Relaxed structures from a DFT study of one added water molecule (whole or as two hydroxyls) in amorphous InGaZnO4 (cooled at 270 K/ps)

They can include metastable forms and reference structures, such as a clean host or a free molecule. Learned potentials proposed many of the starting structures, and made any amorphous part.

A periodic cell (Ga24H2In24O97Zn24), relaxed in r2SCAN:
171
Lattice="13.0541 0 0 0 13.0541 0 0 0 13.0541" pbc="T T T"
O 9.81 2.337 0.28
O 11.303 4.432 0.325
O 4.346 11.815 0.255
In 4.719 6.827 0.395
O 7.279 10.276 0.591
O 9.726 8.143 0.748
O 10.258 11.656 0.764
Zn 3.794 3.386 0.959
Zn 6.713 4.579 0.978
O 0.332 12.227 1.021
In 2.514 12.644 1.019
Zn 9.385 0.397 1.128
O 0.099 2.399 1.148
O 4.783 9.221 1.199
O 2.217 10.065 1.162
Ga 11.337 2.784 1.305
O 8.756 4.865 1.381
In 9.178 10.048 1.389
Ga 0.438 10.179 1.551
O 3.1 1.591 1.66
Zn 6.591 1.705 1.673
O 6.29 6.331 1.691
Zn 12.315 6.988 1.697
In 5.657 11.062 1.818
Zn 9.424 6.632 1.931
O 3.113 7.05 1.935
O 0.423 5.306 1.983
O 5.692 3.351 2.106
Ga 3.216 8.884 2.17
O 11.029 0.729 2.435
O 12.976 8.616 2.413
O 5.728 0.097 2.455
O 8.266 1.161 2.589
O 2.868 4.252 2.585
Ga 12.535 12.809 2.594
In 1.606 2.484 2.816
Ga 2.031 5.872 2.77
O 3.124 12.111 2.934
O 10.995 3.353 3.048
Zn 9.142 4.245 3.13
O 11.053 6.463 3.141
O 9.944 9.891 3.286
O 13.017 11.1 3.276
Zn 4.087 0.683 3.407
Ga 6.649 6.442 3.454
O 6.929 10.925 3.538
Zn 4.557 3.902 3.601
O 8.451 6.128 3.731
O 0.622 0.664 3.782
In 12.422 4.812 3.822
O 3.379 9.056 3.93
In 9.927 1.564 4.047
In 11.912 9.309 4.027
Zn 1.68 12.023 4.136
In 7.072 13.037 4.081
O 6.33 8.094 4.154
O 3.582 2.311 4.345
O 5.216 5.616 4.361
O 1.1 6.21 4.352
O 0.715 3.272 4.625
Ga 9.456 10.89 4.742
O 9.036 3.333 4.782
O 9.067 12.697 4.751
Ga 6.689 9.715 4.916
In 10.013 6.523 5.133
In 4.494 7.642 5.122
O 5.225 12.78 5.34
Zn 12.97 1.65 5.413
Zn 2.31 9.689 5.391
O 7.026 1.723 5.536
O 0.449 8.975 5.503
O 11.45 5.092 5.644
O 11.142 10.928 5.586
O 10.888 8.344 5.668
Ga 1.241 7.268 5.831
O 8.26 10.008 5.834
O 2.356 11.534 5.88
O 11.125 1.425 5.974
O 5.199 9.666 6.003
In 2.547 2.97 6.056
Ga 7.896 3.236 6.178
O 3.235 4.927 6.325
Zn 5.085 5.002 6.344
O 2.85 8.005 6.325
H 8.659 0.265 6.547
Ga 5.563 1.137 6.46
Zn 4.361 11.429 6.454
Zn 10.885 12.537 6.55
O 6.828 4.532 6.806
Zn 12.107 9.622 6.764
O 1.247 1.307 6.885
O 8.94 6.91 6.866
Zn 9.326 8.783 6.922
O 4.247 2.215 7.132
O 5.387 6.934 7.067
Zn 1.132 12.399 7.158
In 12.513 4.756 7.324
O 9.157 0.245 7.384
O 0.747 6.48 7.424
Ga 10.431 1.89 7.754
O 8.992 3.08 7.754
O 1.283 3.766 7.791
O 12.311 12.26 7.781
In 7.257 6.418 7.86
Zn 2.472 5.429 8.01
In 4.993 8.809 8.032
O 6.181 0.655 8.156
O 4.774 10.9 8.313
O 11.822 3.002 8.388
O 12.644 9.219 8.547
Ga 1.144 2.13 8.635
O 9.729 9.723 8.627
O 7.016 8.5 8.709
O 1.961 11.681 8.691
Zn 7.902 0.253 8.94
In 4.665 1.689 9.127
O 11.825 5.658 9.135
Zn 12.927 7.228 9.075
O 3.302 8.479 9.146
O 10.461 0.877 9.401
In 1.742 9.781 9.43
Ga 8.482 3.667 9.454
Ga 8.095 9.752 9.51
Ga 12.016 12.908 9.488
O 7.586 5.243 9.552
O 2.7 2.057 9.73
Ga 11.245 9.763 9.655
O 7.454 11.503 9.669
O 0.457 0.882 9.847
O 2.902 5.49 9.839
Ga 5.583 11.428 9.838
Ga 11.635 4.061 9.999
O 7.877 2.031 10.225
O 5.233 3.148 10.449
In 2.382 12.761 10.386
O 4.622 12.939 10.442
O 0.934 8.052 10.509
O 11.678 11.354 10.467
Zn 2.901 7.229 10.567
O 9.962 3.628 10.683
O 11.2 8.463 10.998
O 12.954 3.617 11.136
In 3.445 4.018 11.135
O 5.506 10.143 11.222
O 2.224 10.793 11.216
Zn 7.382 6.002 11.348
O 8.462 9.129 11.264
In 9.913 1.502 11.37
Ga 6.655 2.702 11.524
O 9.308 6.117 11.833
O 11.829 0.713 11.941
Ga 12.866 8.337 11.941
Ga 9.713 7.862 11.957
H 8.566 12.284 12.035
In 0.606 1.865 12.123
O 6.353 7.409 12.127
O 2.181 0.541 12.241
O 7.559 4.133 12.247
Ga 6.793 9.188 12.191
Zn 5.008 0.206 12.326
O 8.578 0.156 12.302
O 3.369 7.858 12.257
In 3.656 9.913 12.406
In 11.88 11.78 12.545
O 2.054 3.601 12.631
Ga 9.526 4.42 12.74
O 6.03 1.641 12.846
O 4.597 4.77 12.819
In 0.281 4.784 12.933
O 12.803 6.817 12.888
O 12.66 9.863 12.94

A periodic cell (Ga24H2In24O97Zn24), relaxed in HSE06:
171
Lattice="13.0541 0 0 0 13.0541 0 0 0 13.0541" pbc="T T T"
O 9.83 2.362 0.272
O 11.288 4.487 0.327
O 4.348 11.824 0.278
In 4.752 6.882 0.434
O 7.286 10.271 0.617
O 9.714 8.148 0.749
O 10.248 11.644 0.716
Zn 3.805 3.395 0.989
Zn 6.708 4.604 0.998
O 0.318 12.207 1.03
In 2.502 12.667 0.995
Zn 9.413 0.406 1.131
O 0.087 2.431 1.112
O 4.782 9.233 1.222
O 2.212 10.038 1.166
Ga 11.338 2.847 1.286
O 8.749 4.865 1.389
In 9.192 10.052 1.379
Ga 0.436 10.184 1.54
O 3.07 1.606 1.647
Zn 6.601 1.71 1.686
O 6.3 6.354 1.727
Zn 12.317 6.977 1.698
In 5.662 11.068 1.827
Zn 9.409 6.635 1.938
O 3.11 7.057 1.939
O 0.424 5.299 1.977
O 5.688 3.355 2.111
Ga 3.214 8.886 2.186
O 12.899 8.644 2.389
O 5.729 0.1 2.464
O 11.014 0.677 2.477
O 8.268 1.146 2.594
O 2.86 4.246 2.589
Ga 12.535 12.792 2.604
In 1.58 2.493 2.793
Ga 2.031 5.866 2.757
O 3.102 12.137 2.901
O 11.01 3.342 3.043
Zn 9.176 4.256 3.141
O 11.042 6.423 3.136
O 9.94 9.94 3.276
O 13.036 11.096 3.289
Zn 4.072 0.708 3.36
Ga 6.654 6.446 3.489
Zn 4.554 3.908 3.609
O 6.89 10.934 3.554
O 0.625 0.672 3.758
In 12.427 4.81 3.822
O 8.454 6.125 3.754
O 3.392 9.064 3.939
In 9.912 1.547 4.044
In 11.899 9.343 4.024
Zn 1.693 12.037 4.134
In 7.052 13.041 4.091
O 6.333 8.093 4.187
O 3.592 2.311 4.348
O 1.099 6.199 4.332
O 5.206 5.628 4.373
O 0.717 3.271 4.599
Ga 9.444 10.9 4.749
O 9.046 3.313 4.781
O 9.03 12.699 4.771
Ga 6.677 9.724 4.924
In 10.026 6.518 5.138
In 4.499 7.657 5.135
Zn 12.963 1.656 5.384
Zn 2.284 9.657 5.392
O 5.244 12.768 5.373
O 6.994 1.75 5.5
O 0.429 8.931 5.491
O 11.481 5.115 5.648
O 10.858 8.354 5.632
O 11.132 10.921 5.588
Ga 1.235 7.231 5.824
O 8.251 10.009 5.827
O 2.345 11.504 5.875
O 11.121 1.42 5.962
O 5.198 9.659 6.023
In 2.566 2.941 6.056
Ga 7.885 3.234 6.16
O 2.838 7.97 6.3
O 3.228 4.882 6.355
Zn 5.077 5.02 6.354
H 8.711 0.204 6.505
Ga 5.569 1.145 6.459
Zn 4.358 11.421 6.462
Zn 10.917 12.536 6.546
O 1.255 1.282 6.829
O 6.836 4.55 6.775
Zn 12.092 9.569 6.753
O 8.946 6.902 6.861
Zn 9.305 8.779 6.915
O 4.273 2.23 7.139
O 5.397 6.942 7.075
Zn 1.133 12.374 7.162
In 12.507 4.739 7.34
O 9.173 0.226 7.36
O 0.75 6.446 7.419
Ga 10.399 1.886 7.74
O 8.944 3.051 7.75
O 1.262 3.712 7.813
In 7.265 6.408 7.844
O 12.314 12.282 7.794
Zn 2.447 5.379 8.031
In 5.018 8.811 8.044
O 6.207 0.68 8.148
O 4.782 10.892 8.33
O 11.742 3.034 8.371
O 12.629 9.208 8.543
Ga 1.172 2.044 8.588
O 9.731 9.699 8.63
O 7.024 8.489 8.716
O 1.923 11.679 8.719
Zn 7.919 0.219 8.907
In 4.709 1.691 9.132
O 11.846 5.656 9.144
Zn 12.937 7.234 9.063
O 3.309 8.493 9.119
O 10.417 0.88 9.4
Ga 8.465 3.661 9.449
O 7.57 5.239 9.536
Ga 8.105 9.739 9.513
In 1.773 9.795 9.453
Ga 11.983 12.919 9.494
O 2.719 1.8 9.611
Ga 11.246 9.76 9.656
O 7.461 11.482 9.655
O 0.388 0.929 9.845
O 2.933 5.507 9.849
Ga 5.596 11.414 9.85
Ga 11.614 4.06 9.994
O 7.845 2.055 10.237
In 2.425 12.779 10.376
O 5.179 3.137 10.5
O 0.945 8.076 10.502
O 11.656 11.356 10.461
O 4.682 12.933 10.46
Zn 2.918 7.268 10.554
O 9.942 3.631 10.678
O 11.205 8.465 11.007
O 12.905 3.622 11.165
In 3.515 4.156 11.223
O 2.303 10.808 11.206
Zn 7.386 6.011 11.335
O 8.469 9.131 11.268
O 5.526 10.151 11.251
In 9.902 1.515 11.369
Ga 6.648 2.717 11.54
O 9.305 6.128 11.828
O 11.799 0.701 11.936
Ga 12.874 8.336 11.937
Ga 9.717 7.868 11.96
In 0.563 1.864 12.084
H 8.62 12.305 12.056
O 2.092 0.516 12.23
O 6.379 7.42 12.156
O 3.421 7.869 12.249
Ga 6.813 9.197 12.205
Zn 5.094 0.165 12.332
O 8.581 0.176 12.307
O 7.542 4.153 12.254
In 3.675 9.92 12.43
In 11.884 11.778 12.533
O 2.063 3.634 12.591
Ga 9.511 4.439 12.741
O 6.051 1.643 12.859
In 0.278 4.786 12.927
O 4.623 4.823 12.884
O 12.849 6.823 12.888
O 12.694 9.877 12.909

A periodic cell (Ga24H2In24O97Zn24), relaxed in r2SCAN:
171
Lattice="13.0541 0 0 0 13.0541 0 0 0 13.0541" pbc="T T T"
O 11.215 4.315 0.168
O 4.338 11.828 0.237
O 9.774 1.983 0.276
In 4.707 6.819 0.397
O 9.98 11.721 0.468
O 7.196 10.312 0.611
O 9.614 8.175 0.75
Zn 3.773 3.43 1.01
Zn 6.736 4.588 0.967
In 2.51 12.657 0.989
O 0 2.371 1.065
O 0.308 12.171 1.061
Ga 11.228 2.743 1.195
O 4.75 9.211 1.222
O 2.194 9.999 1.156
O 8.787 4.823 1.317
Zn 9.494 0.344 1.376
In 9.076 10.08 1.412
Ga 0.434 10.143 1.585
O 3.066 1.598 1.736
Zn 6.669 1.705 1.678
O 6.292 6.326 1.675
Zn 12.342 6.964 1.764
Zn 9.389 6.617 1.9
In 5.555 11.082 1.898
O 5.682 3.329 2.029
O 0.449 5.202 1.991
O 3.096 6.982 1.953
Ga 3.185 8.822 2.178
O 5.785 0.118 2.449
O 12.962 8.599 2.473
O 11.048 0.515 2.622
O 8.306 1.219 2.653
In 1.436 2.515 2.653
O 2.88 4.168 2.725
Ga 12.613 12.731 2.7
Ga 2.038 5.81 2.841
O 3.245 12.063 2.853
O 10.986 3.26 2.968
Zn 9.138 4.178 3.084
O 11.019 6.332 3.062
O 10.043 10.012 3.194
Zn 4.119 0.712 3.352
Ga 6.635 6.428 3.446
O 0.106 11.055 3.354
Zn 4.671 3.847 3.624
O 6.906 10.915 3.556
O 8.432 6.081 3.676
O 0.753 0.655 3.754
In 12.382 4.759 3.803
O 3.344 9.006 3.939
In 7.072 0.007 4.147
In 11.959 9.329 4.124
Zn 1.843 11.999 4.11
In 9.96 1.542 4.155
O 6.316 8.072 4.155
O 5.216 5.597 4.347
O 1.044 6.258 4.358
O 4.004 2.246 4.604
O 0.76 3.243 4.57
Ga 9.449 10.881 4.693
O 9.063 12.659 4.674
O 9.069 3.353 4.795
Ga 6.701 9.685 4.924
In 9.976 6.458 5.093
In 4.478 7.599 5.118
O 5.165 12.819 5.265
Zn 13.037 1.603 5.396
O 6.89 1.851 5.418
Zn 2.374 9.704 5.447
O 10.88 8.255 5.534
O 11.44 5.052 5.613
O 0.47 9.072 5.633
O 11.126 10.922 5.576
O 8.3 9.957 5.801
O 11.221 1.429 5.941
Ga 1.215 7.315 5.86
O 2.441 11.557 5.878
In 2.53 3.072 5.989
O 5.21 9.668 6.008
Ga 5.267 1.4 6.158
Ga 7.878 3.226 6.166
O 3.178 5.036 6.266
Zn 5.04 4.964 6.369
O 2.856 8.011 6.354
Zn 4.486 11.487 6.476
Zn 10.74 12.553 6.516
O 6.815 4.561 6.748
O 8.959 6.917 6.848
Zn 9.504 8.772 6.848
O 1.339 1.309 6.852
Zn 12.357 10.106 6.89
O 5.352 6.913 7.048
Zn 1.235 12.426 7.142
O 4.217 2.494 7.216
O 9.242 0.39 7.286
In 12.468 4.777 7.327
O 0.73 6.483 7.431
O 8.959 3.143 7.749
O 12.339 12.126 7.669
Ga 10.354 1.868 7.752
O 1.262 3.767 7.76
In 7.254 6.424 7.798
O 5.966 0.592 7.863
Zn 2.447 5.436 8.008
In 4.904 8.761 8.011
Zn 7.705 13.003 8.18
O 11.728 3.065 8.345
O 4.689 10.851 8.316
Ga 1.233 2.13 8.602
O 12.664 9.234 8.585
O 9.726 9.679 8.611
O 6.933 8.443 8.724
O 1.907 11.674 8.73
In 4.74 1.697 9.086
Zn 12.922 7.247 9.072
O 11.814 5.689 9.152
O 3.247 8.451 9.184
O 10.626 0.92 9.404
Ga 8.457 3.696 9.447
Ga 8.06 9.683 9.428
Ga 12.077 12.854 9.394
O 7.528 5.26 9.516
In 1.711 9.777 9.494
O 7.405 11.46 9.47
O 2.747 2.027 9.733
Ga 11.232 9.754 9.659
O 0.488 0.874 9.773
O 2.884 5.455 9.843
Ga 5.537 11.393 9.804
Ga 11.613 4.063 9.969
O 7.91 2.101 10.277
O 11.737 11.34 10.442
In 2.428 12.778 10.389
O 4.672 12.944 10.429
O 5.211 3.073 10.531
Zn 2.855 7.188 10.596
O 0.893 8.036 10.573
O 9.944 3.69 10.714
H 8.26 12.199 10.788
O 11.158 8.495 11.03
O 12.978 3.636 11.077
In 3.412 3.971 11.143
O 8.411 9.215 11.238
O 5.484 10.178 11.226
O 2.228 10.818 11.248
In 9.884 1.463 11.278
Zn 7.291 6.069 11.258
Ga 6.693 2.713 11.546
O 8.664 12.694 11.543
O 9.234 6.229 11.744
O 11.828 0.689 11.929
In 0.555 1.855 12.034
Ga 9.64 7.959 11.957
Ga 12.803 8.316 11.986
O 6.323 7.451 12.13
O 2.123 0.547 12.241
O 7.523 4.215 12.22
Ga 6.759 9.23 12.201
H 9.047 12.078 12.229
Zn 5.181 0.122 12.31
O 3.35 7.847 12.27
In 3.641 9.902 12.431
In 11.884 11.781 12.539
Ga 9.473 4.576 12.584
O 2.022 3.58 12.667
O 6.319 1.477 12.818
O 4.545 4.769 12.819
In 0.233 4.76 12.912
O 12.735 6.788 12.937
O 12.574 9.843 13.003

A periodic cell (Ga24H2In24O97Zn24), relaxed in HSE06:
171
Lattice="13.0541 0 0 0 13.0541 0 0 0 13.0541" pbc="T T T"
O 11.207 4.344 0.171
O 9.803 1.988 0.271
O 4.335 11.84 0.257
In 4.716 6.833 0.401
O 9.995 11.719 0.456
O 7.215 10.303 0.627
O 9.621 8.179 0.746
Zn 3.776 3.44 1.019
Zn 6.739 4.603 0.981
In 2.506 12.679 0.987
O -0.001 2.393 1.056
O 0.301 12.163 1.067
Ga 11.232 2.778 1.192
O 4.753 9.233 1.229
O 2.189 9.979 1.161
O 8.785 4.825 1.318
Zn 9.52 0.356 1.376
In 9.104 10.083 1.392
Ga 0.433 10.147 1.579
O 3.046 1.613 1.723
Zn 6.662 1.7 1.684
O 6.28 6.336 1.692
Zn 12.346 6.961 1.76
Zn 9.385 6.619 1.905
O 3.092 6.989 1.942
In 5.574 11.088 1.891
O 5.683 3.334 2.029
O 0.444 5.205 1.98
Ga 3.195 8.824 2.179
O 5.777 0.116 2.461
O 12.904 8.622 2.455
In 1.428 2.518 2.647
O 11.04 0.496 2.653
O 8.302 1.204 2.651
O 2.87 4.171 2.711
Ga 12.608 12.725 2.701
Ga 2.036 5.81 2.819
O 3.208 12.096 2.847
O 10.993 3.26 2.969
Zn 9.163 4.19 3.095
O 11.015 6.312 3.057
O 10.023 10.041 3.189
Zn 4.109 0.725 3.346
O 0.1 11.054 3.355
Ga 6.635 6.436 3.458
Zn 4.661 3.855 3.62
O 6.871 10.927 3.567
O 0.739 0.664 3.741
O 8.431 6.083 3.685
In 12.388 4.761 3.801
O 3.36 9.014 3.934
In 7.057 0.009 4.15
In 11.937 9.346 4.115
Zn 1.827 12.011 4.116
In 9.941 1.528 4.156
O 6.323 8.076 4.167
O 5.206 5.614 4.348
O 1.043 6.248 4.335
O 3.995 2.254 4.599
O 0.763 3.245 4.554
Ga 9.438 10.893 4.697
O 9.033 12.664 4.684
O 9.065 3.332 4.795
Ga 6.693 9.693 4.923
In 9.984 6.463 5.09
In 4.489 7.625 5.123
O 5.174 12.814 5.292
Zn 13.026 1.616 5.382
O 6.88 1.852 5.417
Zn 2.341 9.671 5.429
O 10.844 8.273 5.501
O 11.462 5.08 5.609
O 0.445 9.037 5.618
O 11.116 10.92 5.573
Ga 1.205 7.284 5.845
O 8.289 9.965 5.795
O 11.211 1.427 5.934
O 2.421 11.523 5.874
In 2.538 3.043 5.988
O 5.209 9.656 6.014
Ga 5.283 1.38 6.186
Ga 7.868 3.224 6.161
O 3.179 4.985 6.294
O 2.842 7.976 6.318
Zn 5.042 4.998 6.358
Zn 4.463 11.464 6.467
Zn 10.768 12.557 6.517
O 6.815 4.568 6.734
O 1.337 1.294 6.826
O 8.956 6.908 6.837
Zn 9.477 8.77 6.84
Zn 12.349 10.085 6.882
O 5.37 6.93 7.047
O 4.193 2.433 7.224
Zn 1.244 12.414 7.156
O 9.265 0.36 7.31
In 12.455 4.771 7.334
O 0.726 6.459 7.419
O 12.347 12.113 7.676
Ga 10.332 1.865 7.754
O 8.918 3.113 7.755
O 1.235 3.732 7.768
In 7.262 6.414 7.789
O 6.002 0.62 7.889
Zn 2.422 5.396 8.018
In 4.938 8.766 8.021
Zn 7.72 12.979 8.193
O 11.665 3.098 8.334
O 4.733 10.846 8.318
Ga 1.263 2.086 8.581
O 12.666 9.236 8.587
O 9.73 9.659 8.619
O 6.947 8.435 8.731
O 1.924 11.673 8.744
In 4.751 1.688 9.098
Zn 12.933 7.253 9.058
O 11.832 5.69 9.156
O 3.257 8.467 9.152
O 10.63 0.937 9.414
Ga 8.071 9.674 9.44
Ga 12.067 12.855 9.393
Ga 8.451 3.692 9.452
O 7.525 5.258 9.506
In 1.736 9.786 9.504
O 7.417 11.446 9.493
O 2.758 1.93 9.705
Ga 11.238 9.752 9.659
O 0.472 0.877 9.757
O 2.905 5.461 9.848
Ga 5.549 11.384 9.818
Ga 11.6 4.067 9.966
O 7.909 2.116 10.303
O 11.725 11.342 10.438
In 2.439 12.788 10.391
O 4.689 12.932 10.435
O 5.187 3.058 10.556
Zn 2.878 7.215 10.577
O 0.906 8.054 10.563
O 9.936 3.698 10.717
H 8.278 12.199 10.802
O 11.167 8.497 11.035
O 12.939 3.628 11.096
In 3.439 4.023 11.172
O 8.413 9.205 11.245
O 2.272 10.822 11.239
In 9.894 1.472 11.28
Zn 7.297 6.074 11.252
O 5.496 10.187 11.252
O 8.688 12.697 11.546
Ga 6.687 2.72 11.559
O 9.233 6.236 11.743
O 11.832 0.68 11.925
In 0.541 1.858 12.026
Ga 9.65 7.959 11.957
Ga 12.817 8.317 11.978
O 6.336 7.454 12.146
O 2.076 0.528 12.24
O 7.513 4.225 12.225
Ga 6.767 9.23 12.214
H 9.077 12.092 12.234
Zn 5.196 0.111 12.308
O 3.391 7.863 12.255
In 3.649 9.912 12.449
In 11.894 11.781 12.531
O 2.016 3.598 12.631
Ga 9.465 4.587 12.584
O 6.32 1.478 12.822
O 4.541 4.793 12.834
In 0.227 4.762 12.904
O 12.766 6.791 12.929
O 12.602 9.854 12.979
